Relaxed structures from a DFT study of interstitial B at the Σ3 (112)[1-10] symmetric tilt grain boundary in CsCl-type RhAl

They can include metastable forms and reference structures, such as a clean host or a free molecule. Learned potentials proposed many of the starting structures, and made any amorphous part.

A periodic cell (Al96BRh96), relaxed in r2SCAN with the first 24 atoms held:
193
Lattice="8.4246 5.159 0 -8.4246 5.159 0 0 0 29.5467" pbc="T T T"
Rh -2.107 2.631 0
Rh 2.106 2.631 0
Al -6.319 5.204 0
Al -2.106 5.204 0
Al 2.106 5.204 0
Al 6.318 5.204 0
Rh -2.106 7.79 0
Rh 2.106 7.79 0
Al 0 1.769 1.339
Al -4.212 6.928 1.339
Al 0 6.928 1.339
Al 4.212 6.928 1.339
Rh -4.213 4.329 1.374
Rh 0 4.329 1.374
Rh 4.213 4.329 1.374
Rh 0 9.488 1.374
Al 0 1.769 28.207
Rh -4.213 4.329 28.173
Rh 0 4.329 28.173
Rh 4.213 4.329 28.173
Al -4.212 6.928 28.207
Al 0 6.928 28.207
Al 4.212 6.928 28.207
Rh 0 9.488 28.173
Al -2.105 3.461 2.475
Al 2.107 3.461 2.475
Rh -6.317 6.055 2.503
Rh -2.105 6.054 2.504
Rh 2.107 6.054 2.504
Rh 6.319 6.055 2.504
Al -2.106 8.62 2.474
Al 2.107 8.62 2.474
Al 0.002 0.02 3.717
Al -4.21 5.179 3.719
Al 0.002 5.178 3.719
Al 4.214 5.179 3.719
Rh -4.211 2.593 3.767
Rh 0.002 2.593 3.767
Rh 4.214 2.593 3.767
Rh 0.002 7.751 3.765
Al -2.103 1.73 4.931
Al 2.109 1.73 4.931
Rh -6.315 4.313 4.94
Rh -2.103 4.314 4.943
Rh 2.109 4.314 4.943
Rh 6.321 4.313 4.94
Al -2.103 6.888 4.931
Al 2.109 6.888 4.931
Rh 0.004 0.864 6.158
Al -4.209 3.451 6.159
Al 0.004 3.451 6.158
Al 4.216 3.451 6.159
Rh -4.208 6.024 6.161
Rh 0.004 6.022 6.162
Rh 4.216 6.024 6.161
Al 0.004 8.607 6.151
Rh -2.101 2.586 7.367
Rh 2.112 2.586 7.367
Al -6.311 5.164 7.362
Al -2.101 5.165 7.368
Al 2.112 5.165 7.368
Al 6.322 5.164 7.362
Rh -2.101 7.743 7.365
Rh 2.111 7.744 7.366
Al 0.006 1.72 8.568
Rh -4.207 4.306 8.577
Rh 0.006 4.303 8.579
Rh 4.219 4.306 8.576
Al -4.205 6.88 8.576
Al 0.006 6.876 8.577
Al 4.217 6.88 8.576
Rh 0.006 9.457 8.56
Al -2.101 3.443 9.803
Al 2.116 3.443 9.803
Rh -6.311 6.015 9.788
Rh -2.102 6.016 9.796
Rh 2.117 6.017 9.796
Rh 6.325 6.015 9.787
Al -2.1 8.595 9.801
Al 2.115 8.596 9.803
Rh -4.205 2.579 10.975
Rh 0.009 2.57 10.977
Al -4.215 5.153 11.023
Al 0.009 5.168 11.007
Al 4.231 5.153 11.022
Rh -4.204 7.737 10.974
Rh 0.009 7.736 10.973
Al 0.008 10.29 10.952
Al -2.113 1.704 12.242
Al 2.129 1.705 12.245
Rh -6.316 4.264 12.239
Rh -2.118 4.275 12.241
Rh 2.138 4.277 12.238
Rh 6.332 4.258 12.234
Al -2.105 6.864 12.274
Al 2.124 6.867 12.275
Rh -0.001 0.761 13.323
Al 0.012 3.561 13.29
Al -4.205 3.393 13.417
Al 4.235 3.396 13.413
Rh -4.212 5.995 13.383
Rh 0.011 6.022 13.38
Rh 4.235 5.998 13.383
Al 0.01 8.531 13.429
B 0.064 2.083 14.773
Rh -2.027 2.504 14.774
Rh 2.128 2.518 14.772
Al -6.258 5.073 14.773
Al -2.106 5.13 14.773
Al 2.13 5.134 14.773
Al 6.279 5.069 14.773
Rh -2.1 7.695 14.773
Rh 2.135 7.699 14.773
Al -4.206 3.394 16.13
Al 4.234 3.397 16.133
Al 0.01 8.532 16.117
Rh -0.004 0.762 16.224
Rh -4.213 5.996 16.164
Rh 0.011 6.023 16.167
Rh 4.234 5.999 16.164
Al 0.012 3.562 16.256
Al -2.115 1.705 17.305
Al 2.128 1.706 17.3
Rh -6.316 4.265 17.308
Rh -2.118 4.276 17.306
Rh 2.137 4.278 17.308
Rh 6.331 4.259 17.313
Al -2.105 6.865 17.273
Al 2.123 6.867 17.272
Al -4.216 5.154 18.523
Al 0.008 5.168 18.539
Al 4.231 5.154 18.525
Rh -4.205 2.58 18.571
Rh 0.008 2.571 18.569
Rh -4.205 7.737 18.573
Rh 0.008 7.736 18.573
Al 0.007 10.29 18.595
Al -2.102 3.444 19.743
Al 2.116 3.444 19.743
Al -2.101 8.595 19.745
Al 2.114 8.597 19.744
Rh -6.312 6.016 19.758
Rh -2.102 6.017 19.75
Rh 2.116 6.018 19.751
Rh 6.325 6.016 19.76
Al 0.006 1.72 20.978
Rh -4.208 4.307 20.969
Rh 0.006 4.304 20.968
Rh 4.219 4.306 20.97
Al -4.205 6.88 20.97
Al 0.006 6.876 20.97
Al 4.217 6.881 20.97
Rh 0.006 9.458 20.986
Rh -2.102 2.587 22.179
Rh 2.111 2.586 22.179
Al -6.312 5.164 22.184
Al -2.102 5.165 22.178
Al 2.111 5.165 22.178
Al 6.321 5.164 22.185
Rh -2.102 7.744 22.181
Rh 2.111 7.744 22.181
Rh 0.004 0.864 23.388
Al -4.209 3.452 23.387
Al 0.004 3.451 23.388
Al 4.216 3.452 23.387
Rh -4.208 6.024 23.385
Rh 0.004 6.022 23.385
Rh 4.216 6.024 23.385
Al 0.004 8.607 23.396
Al -2.104 1.73 24.615
Al 2.109 1.73 24.615
Rh -6.315 4.314 24.606
Rh -2.104 4.314 24.604
Rh 2.109 4.313 24.604
Rh 6.321 4.313 24.606
Al -2.103 6.888 24.615
Al 2.109 6.888 24.615
Al 0.002 0.02 25.829
Rh -4.211 2.593 25.779
Rh 0.002 2.593 25.78
Rh 4.214 2.593 25.779
Al -4.21 5.179 25.828
Al 0.002 5.178 25.828
Al 4.214 5.179 25.828
Rh 0.001 7.751 25.781
Rh -6.317 6.055 27.043
Rh -2.105 6.054 27.042
Rh 2.107 6.054 27.042
Rh 6.319 6.055 27.043
Al -2.105 3.461 27.072
Al 2.107 3.461 27.072
Al -2.106 8.62 27.073
Al 2.107 8.62 27.073

A periodic cell (Al96BRh96), relaxed in r2SCAN with the first 24 atoms held:
193
Lattice="8.4246 5.159 0 -8.4246 5.159 0 0 0 29.5467" pbc="T T T"
Rh -2.107 2.631 0
Rh 2.106 2.631 0
Al -6.319 5.204 0
Al -2.106 5.204 0
Al 2.106 5.204 0
Al 6.318 5.204 0
Rh -2.106 7.79 0
Rh 2.106 7.79 0
Al 0 1.769 1.339
Al -4.212 6.928 1.339
Al 0 6.928 1.339
Al 4.212 6.928 1.339
Rh -4.213 4.329 1.374
Rh 0 4.329 1.374
Rh 4.213 4.329 1.374
Rh 0 9.488 1.374
Al 0 1.769 28.207
Rh -4.213 4.329 28.173
Rh 0 4.329 28.173
Rh 4.213 4.329 28.173
Al -4.212 6.928 28.207
Al 0 6.928 28.207
Al 4.212 6.928 28.207
Rh 0 9.488 28.173
Al -2.106 3.461 2.477
Al 2.107 3.461 2.476
Rh -6.317 6.054 2.505
Rh -2.106 6.054 2.506
Rh 2.107 6.054 2.506
Rh 6.319 6.055 2.506
Al -2.105 8.62 2.476
Al 2.107 8.62 2.477
Al 0.002 0.019 3.72
Al -4.21 5.178 3.721
Al 0.002 5.178 3.721
Al 4.215 5.178 3.721
Rh -4.211 2.592 3.77
Rh 0.002 2.593 3.768
Rh 4.214 2.592 3.769
Rh 0.002 7.751 3.769
Al -2.103 1.729 4.935
Al 2.109 1.728 4.935
Rh -6.315 4.312 4.945
Rh -2.104 4.313 4.945
Rh 2.11 4.312 4.946
Rh 6.321 4.313 4.945
Al -2.104 6.887 4.935
Al 2.109 6.887 4.936
Rh 0.004 0.864 6.162
Al -4.208 3.449 6.164
Al 0.004 3.448 6.16
Al 4.216 3.449 6.164
Rh -4.21 6.021 6.165
Rh 0.004 6.021 6.164
Rh 4.218 6.021 6.165
Al 0.004 8.608 6.161
Rh -2.101 2.583 7.373
Rh 2.111 2.583 7.373
Al -6.313 5.163 7.373
Al -2.102 5.162 7.371
Al 2.112 5.162 7.372
Al 6.324 5.162 7.373
Rh -2.102 7.742 7.37
Rh 2.112 7.742 7.37
Al 0.006 1.714 8.58
Rh -4.206 4.302 8.582
Rh 0.006 4.299 8.576
Rh 4.219 4.302 8.582
Al -4.207 6.875 8.584
Al 0.006 6.879 8.58
Al 4.22 6.875 8.584
Rh 0.006 9.466 8.571
Al -2.099 3.438 9.813
Al 2.114 3.438 9.813
Rh -6.311 6.012 9.804
Rh -2.101 6.013 9.794
Rh 2.115 6.013 9.795
Rh 6.326 6.012 9.803
Al -2.1 8.598 9.808
Al 2.115 8.598 9.809
Rh -4.199 2.572 10.98
Rh 0.009 2.566 10.979
Al -4.202 5.142 11.028
Al 0.007 5.143 10.997
Al 4.217 5.142 11.029
Rh -4.209 7.731 10.98
Rh 0.008 7.751 10.959
Al 0.008 10.3 11.021
Rh -6.307 4.263 12.244
Rh -2.093 4.272 12.244
Rh 2.111 4.271 12.245
Rh 6.324 4.264 12.244
Al -2.095 1.697 12.278
Al 2.113 1.697 12.278
Al -2.12 6.872 12.259
Al 2.139 6.872 12.259
Rh 0.01 6.05 13.29
Rh 0.01 0.787 13.387
Al 0.01 3.241 13.399
Al -4.21 3.391 13.422
Al 4.229 3.39 13.423
Rh -4.209 5.989 13.376
Rh 4.229 5.989 13.377
Al 0.009 8.548 13.419
Rh -2.19 2.478 14.773
Rh 2.216 2.476 14.773
B 0.007 4.776 14.773
Al -6.299 5.098 14.773
Al -2.252 5.111 14.773
Al 2.268 5.109 14.773
Al 6.321 5.099 14.773
Rh -2.116 7.701 14.774
Rh 2.139 7.699 14.773
Al 0.01 3.241 16.148
Al -4.21 3.391 16.124
Al 4.229 3.391 16.124
Al 0.009 8.549 16.128
Rh 0.009 0.787 16.16
Rh -4.21 5.989 16.171
Rh 4.228 5.989 16.17
Rh 0.008 6.05 16.257
Al -2.096 1.697 17.268
Al 2.113 1.697 17.268
Rh -6.307 4.263 17.302
Rh -2.094 4.272 17.302
Rh 2.11 4.271 17.302
Rh 6.323 4.264 17.302
Al -2.121 6.872 17.288
Al 2.138 6.872 17.287
Al -4.202 5.142 18.518
Al 0.007 5.143 18.549
Al 4.217 5.142 18.518
Al 0.007 10.3 18.526
Rh -4.199 2.571 18.566
Rh 0.009 2.566 18.568
Rh -4.209 7.731 18.567
Rh 0.008 7.751 18.588
Al -2.1 3.438 19.734
Al 2.114 3.438 19.734
Rh -6.311 6.012 19.743
Rh 6.325 6.012 19.743
Al -2.101 8.598 19.738
Al 2.115 8.598 19.738
Rh -2.101 6.013 19.753
Rh 2.115 6.013 19.752
Al 0.006 1.714 20.967
Rh -4.207 4.302 20.965
Rh 0.006 4.299 20.97
Rh 4.218 4.302 20.965
Al -4.208 6.875 20.963
Al 0.006 6.879 20.967
Al 4.219 6.875 20.962
Rh 0.006 9.466 20.975
Rh -2.101 2.582 22.174
Rh 2.111 2.583 22.174
Al -6.313 5.162 22.174
Al -2.103 5.162 22.175
Al 2.112 5.162 22.175
Al 6.324 5.162 22.174
Rh -2.102 7.742 22.177
Rh 2.112 7.742 22.177
Rh 0.004 0.864 23.385
Al -4.208 3.449 23.383
Al 0.004 3.448 23.386
Al 4.216 3.449 23.383
Rh -4.21 6.022 23.382
Rh 0.004 6.021 23.383
Rh 4.217 6.021 23.382
Al 0.004 8.609 23.385
Al -2.103 1.728 24.611
Al 2.109 1.728 24.611
Rh -6.315 4.312 24.602
Rh -2.104 4.312 24.601
Rh 2.11 4.312 24.601
Rh 6.321 4.312 24.602
Al -2.104 6.887 24.611
Al 2.109 6.887 24.611
Al 0.002 0.019 25.826
Rh -4.21 2.592 25.777
Rh 0.002 2.593 25.778
Rh 4.214 2.593 25.777
Al -4.211 5.178 25.826
Al 0.002 5.178 25.826
Al 4.215 5.178 25.826
Rh 0.001 7.751 25.778
Rh -6.317 6.054 27.041
Rh -2.106 6.054 27.041
Rh 2.107 6.055 27.041
Rh 6.319 6.054 27.041
Al -2.105 3.461 27.07
Al 2.107 3.461 27.07
Al -2.105 8.62 27.07
Al 2.107 8.62 27.07

A periodic cell (Al96BRh96), relaxed in r2SCAN with the first 24 atoms held:
193
Lattice="8.4246 5.159 0 -8.4246 5.159 0 0 0 29.5467" pbc="T T T"
Rh -2.107 2.631 0
Rh 2.106 2.631 0
Al -6.319 5.204 0
Al -2.106 5.204 0
Al 2.106 5.204 0
Al 6.318 5.204 0
Rh -2.106 7.79 0
Rh 2.106 7.79 0
Al 0 1.769 1.339
Al -4.212 6.928 1.339
Al 0 6.928 1.339
Al 4.212 6.928 1.339
Rh -4.213 4.329 1.374
Rh 0 4.329 1.374
Rh 4.213 4.329 1.374
Rh 0 9.488 1.374
Al 0 1.769 28.207
Rh -4.213 4.329 28.173
Rh 0 4.329 28.173
Rh 4.213 4.329 28.173
Al -4.212 6.928 28.207
Al 0 6.928 28.207
Al 4.212 6.928 28.207
Rh 0 9.488 28.173
Al -2.106 3.471 2.473
Al 2.107 3.472 2.473
Rh -6.318 6.065 2.5
Rh -2.105 6.064 2.502
Rh 2.107 6.065 2.501
Rh 6.319 6.064 2.502
Al -2.105 8.63 2.473
Al 2.107 8.629 2.469
Al 0 0.038 3.714
Al -4.209 5.197 3.714
Al 0.002 5.197 3.717
Al 4.214 5.197 3.717
Rh -4.211 2.61 3.764
Rh 0 2.612 3.764
Rh 4.215 2.611 3.764
Rh 0.001 7.769 3.764
Al -2.106 1.756 4.929
Al 2.108 1.757 4.921
Rh -6.316 4.338 4.93
Rh -2.104 4.34 4.939
Rh 2.109 4.343 4.935
Rh 6.321 4.34 4.939
Al -2.102 6.915 4.929
Al 2.108 6.914 4.929
Rh 0.001 0.898 6.153
Al -4.209 3.483 6.152
Al 0.001 3.488 6.154
Al 4.218 3.488 6.154
Rh -4.206 6.057 6.153
Rh 0.003 6.058 6.16
Rh 4.216 6.058 6.16
Al 0.003 8.642 6.152
Rh 2.11 2.631 7.346
Al -6.314 5.196 7.326
Rh -2.106 2.627 7.365
Al -2.103 5.207 7.364
Al 2.11 5.21 7.361
Al 6.324 5.207 7.364
Rh -2.098 7.786 7.365
Rh 2.111 7.785 7.362
Al -0.005 1.77 8.559
Rh -4.209 4.35 8.569
Rh -0.004 4.358 8.572
Rh 4.226 4.357 8.573
Al -4.197 6.929 8.559
Al 0.008 6.927 8.582
Al 4.215 6.927 8.582
Rh 0.007 9.509 8.568
Al 2.112 3.534 9.745
Rh -6.313 6.049 9.717
Al -2.126 3.501 9.802
Rh -2.097 6.071 9.801
Rh 2.112 6.076 9.793
Rh 6.321 6.071 9.801
Al 2.113 8.646 9.806
Al -2.073 8.66 9.802
Al 0.002 0.039 11.001
Rh -4.219 2.634 10.994
Rh -0.032 2.651 10.95
Rh 4.259 2.651 10.951
Al -4.201 5.198 11.002
Al -0.004 5.212 11.03
Al 4.229 5.212 11.03
Rh 0.021 7.793 10.994
Al 2.114 1.952 11.893
Rh 2.114 4.359 12.241
Al -2.108 1.756 12.283
Rh -6.313 4.321 12.284
Rh -2.122 4.324 12.264
Rh 6.348 4.324 12.264
Al -2.089 6.914 12.284
Al 2.115 6.917 12.3
Rh 0.097 0.912 13.335
Rh -4.296 6.071 13.337
Al -0.008 3.459 13.428
Al 4.236 3.458 13.429
Rh 0.003 6.021 13.392
Rh 4.228 6.02 13.393
Al -4.204 3.412 13.462
Al 0.007 8.572 13.462
B -6.314 6.047 13.596
Rh -2.099 2.529 14.778
Al -2.113 5.114 14.784
Al 2.117 5.065 14.786
Al 6.347 5.114 14.784
Rh 2.119 7.585 14.826
Rh -2.087 7.689 14.779
Rh 2.119 2.5 14.859
Al -6.303 4.82 15.17
Al 0.004 3.312 16.139
Al 4.229 3.313 16.139
Rh 0.007 0.739 16.195
Al -4.176 3.293 16.16
Rh -4.198 5.9 16.196
Rh 0.004 5.915 16.163
Rh 4.227 5.914 16.163
Al -0.014 8.454 16.16
Al -2.097 1.639 17.277
Al 2.115 1.636 17.318
Rh -2.088 4.204 17.312
Rh 2.115 4.204 17.312
Rh 6.318 4.204 17.312
Al -2.096 6.799 17.277
Al 2.115 6.769 17.296
Rh -6.309 4.158 17.438
Al -4.189 5.085 18.546
Al 0.008 5.084 18.525
Al 4.22 5.084 18.526
Al -0.007 10.244 18.545
Rh 0.008 2.515 18.578
Rh -4.204 7.674 18.578
Rh 0.002 7.661 18.589
Rh 4.228 7.661 18.588
Al -2.097 3.383 19.743
Al 2.114 3.38 19.746
Al -2.1 8.542 19.744
Rh 2.113 5.95 19.763
Rh -6.311 5.958 19.774
Rh -2.099 5.956 19.757
Rh 6.326 5.956 19.757
Al 2.114 8.521 19.803
Al 0.006 1.668 20.974
Rh -4.203 4.252 20.984
Rh 0.006 4.252 20.975
Rh 4.219 4.252 20.975
Al -4.205 6.827 20.974
Al 0.004 6.822 20.979
Al 4.221 6.822 20.979
Rh 0.003 9.411 20.983
Rh -2.1 2.541 22.183
Rh 2.111 2.542 22.185
Al -6.313 5.121 22.191
Al -2.099 5.121 22.183
Al 2.111 5.117 22.185
Al 6.322 5.121 22.183
Rh -2.102 7.7 22.183
Rh 2.111 7.695 22.196
Rh 0.004 0.829 23.391
Al -4.206 3.415 23.394
Al 0.004 3.415 23.39
Al 4.216 3.415 23.39
Rh -4.208 5.988 23.391
Rh 0.004 5.987 23.391
Rh 4.217 5.987 23.391
Al 0.002 8.574 23.394
Al -2.103 1.702 24.617
Al 2.109 1.702 24.617
Rh -6.315 4.285 24.61
Rh -2.103 4.285 24.608
Rh 2.109 4.285 24.608
Rh 6.321 4.285 24.608
Al -2.104 6.861 24.617
Al 2.109 6.858 24.624
Al 0.002 0.001 25.829
Rh 0.002 2.574 25.782
Al -4.21 5.16 25.829
Al 0.002 5.16 25.829
Al 4.215 5.16 25.829
Rh -4.211 7.733 25.782
Rh 0.001 7.732 25.783
Rh 4.215 7.733 25.783
Rh -6.317 6.044 27.044
Rh -2.105 6.044 27.044
Rh 2.107 6.044 27.045
Rh 6.32 6.044 27.044
Al 2.107 3.45 27.074
Al -2.105 3.45 27.074
Al -2.105 8.609 27.074
Al 2.107 8.61 27.075

A periodic cell (Al96BRh96), relaxed in r2SCAN with the first 24 atoms held:
193
Lattice="8.4246 5.159 0 -8.4246 5.159 0 0 0 29.5467" pbc="T T T"
Rh -2.107 2.631 0
Rh 2.106 2.631 0
Al -6.319 5.204 0
Al -2.106 5.204 0
Al 2.106 5.204 0
Al 6.318 5.204 0
Rh -2.106 7.79 0
Rh 2.106 7.79 0
Al 0 1.769 1.339
Al -4.212 6.928 1.339
Al 0 6.928 1.339
Al 4.212 6.928 1.339
Rh -4.213 4.329 1.374
Rh 0 4.329 1.374
Rh 4.213 4.329 1.374
Rh 0 9.488 1.374
Al 0 1.769 28.207
Rh -4.213 4.329 28.173
Rh 0 4.329 28.173
Rh 4.213 4.329 28.173
Al -4.212 6.928 28.207
Al 0 6.928 28.207
Al 4.212 6.928 28.207
Rh 0 9.488 28.173
Al -2.106 3.468 2.473
Al 2.107 3.468 2.471
Rh -6.318 6.062 2.498
Rh -2.105 6.061 2.501
Rh 2.107 6.061 2.501
Rh 6.319 6.062 2.501
Al -2.105 8.627 2.472
Al 2.107 8.626 2.471
Al 0.002 0.032 3.714
Al -4.21 5.191 3.714
Al 0.001 5.191 3.715
Al 4.215 5.191 3.715
Rh -4.21 2.605 3.763
Rh 0.001 2.605 3.763
Rh 4.215 2.605 3.762
Rh 0.001 7.764 3.763
Al -2.104 1.746 4.929
Al 2.109 1.744 4.917
Rh -6.316 4.334 4.929
Rh -2.105 4.33 4.938
Rh 2.109 4.331 4.933
Rh 6.323 4.33 4.937
Al -2.103 6.905 4.929
Al 2.109 6.907 4.925
Al -0.001 3.474 6.149
Al 4.221 3.473 6.149
Rh 0.003 0.886 6.155
Al -4.208 3.475 6.154
Rh -4.207 6.045 6.155
Rh 0.001 6.046 6.153
Rh 4.219 6.046 6.153
Al 0.003 8.634 6.154
Rh 2.111 2.606 7.34
Al 2.111 5.199 7.345
Rh 2.111 7.787 7.339
Rh -2.103 2.61 7.365
Al -6.313 5.187 7.354
Al -2.106 5.191 7.364
Al 6.329 5.191 7.364
Rh -2.1 7.769 7.364
Al 0.006 1.749 8.57
Rh -4.206 4.337 8.577
Rh -0.005 4.335 8.559
Rh 4.229 4.335 8.559
Al -4.206 6.908 8.57
Al 0.003 6.916 8.567
Al 4.221 6.916 8.567
Rh 0.006 9.495 8.576
Al 2.113 3.457 9.702
Rh 2.112 6.088 9.718
Al -2.103 3.473 9.807
Rh -6.312 6.04 9.78
Rh -2.112 6.052 9.798
Rh 6.339 6.052 9.797
Al -2.095 8.632 9.806
Al 2.114 8.63 9.797
Al 0.016 0.029 11.035
Rh -4.2 2.614 10.98
Rh 0.011 2.619 10.969
Rh 4.219 2.619 10.969
Al -4.213 5.188 11.035
Al -0.036 5.212 10.982
Al 4.265 5.213 10.981
Rh 0.004 7.773 10.98
Rh 2.117 4.394 11.977
Al 2.115 1.684 12.216
Rh -2.128 4.297 12.248
Rh 6.357 4.298 12.248
Al 2.115 6.917 12.249
Al -2.106 1.715 12.295
Rh -6.31 4.288 12.25
Al -2.088 6.874 12.296
Rh 0.028 0.859 13.408
Al -4.206 3.393 13.439
Al -0.11 3.41 13.411
Al 4.337 3.41 13.41
Rh -4.221 6.018 13.408
Rh 0.042 5.975 13.37
Rh 4.191 5.976 13.37
Al 0.011 8.551 13.439
B 2.112 3.487 13.614
Rh -2.088 2.539 14.788
Al -6.307 5.029 14.786
Al -2.101 5.125 14.794
Al 6.334 5.125 14.793
Rh -2.103 7.698 14.788
Rh 2.118 7.693 14.78
Al 2.116 5.208 14.944
Rh 2.117 2.326 15.063
Al -4.195 3.355 16.139
Al 0 8.515 16.139
Rh 0.01 0.771 16.209
Al 4.239 3.35 16.158
Al -0.009 3.351 16.158
Rh -4.203 5.928 16.209
Rh 0.002 5.957 16.182
Rh 4.229 5.955 16.182
Al -2.091 1.664 17.283
Rh -6.311 4.212 17.326
Rh -2.093 4.228 17.321
Rh 2.114 4.214 17.344
Rh 6.322 4.228 17.321
Al -2.105 6.823 17.283
Al 2.115 6.824 17.299
Al 2.115 1.617 17.45
Al -4.197 5.099 18.545
Al 0.006 5.111 18.534
Al 4.22 5.111 18.534
Al -0.001 10.258 18.546
Rh 0.001 2.535 18.599
Rh -4.197 7.695 18.599
Rh 0.003 7.695 18.579
Rh 4.224 7.695 18.579
Al -2.102 3.405 19.753
Al 2.113 3.402 19.771
Rh -6.312 5.962 19.799
Rh -2.097 5.978 19.761
Rh 2.113 5.976 19.762
Rh 6.322 5.977 19.761
Al -2.096 8.564 19.753
Al 2.113 8.552 19.75
Al 0 1.685 20.985
Rh -4.206 4.269 20.984
Rh 0.005 4.273 20.982
Rh 4.218 4.273 20.982
Al -4.201 6.844 20.985
Al 0.006 6.845 20.975
Al 4.218 6.845 20.975
Rh 0.005 9.428 20.984
Rh -2.102 2.556 22.187
Rh 2.111 2.555 22.194
Al -6.314 5.128 22.205
Al -2.101 5.136 22.186
Al 2.111 5.135 22.188
Al 6.323 5.136 22.186
Rh -2.101 7.715 22.187
Rh 2.111 7.713 22.186
Rh 0.003 0.841 23.395
Al -4.208 3.426 23.395
Al 0.003 3.429 23.393
Al 4.217 3.429 23.394
Rh -4.207 5.999 23.395
Rh 0.004 6 23.392
Rh 4.216 6 23.392
Al 0.003 8.585 23.395
Al -2.104 1.712 24.619
Al 2.109 1.711 24.623
Rh -6.316 4.294 24.613
Rh -2.103 4.296 24.61
Rh 2.109 4.295 24.611
Rh 6.321 4.295 24.61
Al -2.103 6.87 24.62
Al 2.109 6.869 24.619
Al 0.002 0.008 25.832
Rh -4.211 2.581 25.784
Rh 0.001 2.581 25.783
Rh 4.214 2.581 25.783
Al -4.21 5.167 25.832
Al 0.002 5.167 25.83
Al 4.214 5.167 25.83
Rh 0.002 7.739 25.784
Rh -6.317 6.048 27.046
Rh -2.105 6.048 27.045
Rh 2.107 6.048 27.045
Rh 6.319 6.048 27.045
Al -2.105 3.454 27.074
Al 2.107 3.454 27.075
Al -2.105 8.613 27.075
Al 2.107 8.612 27.077
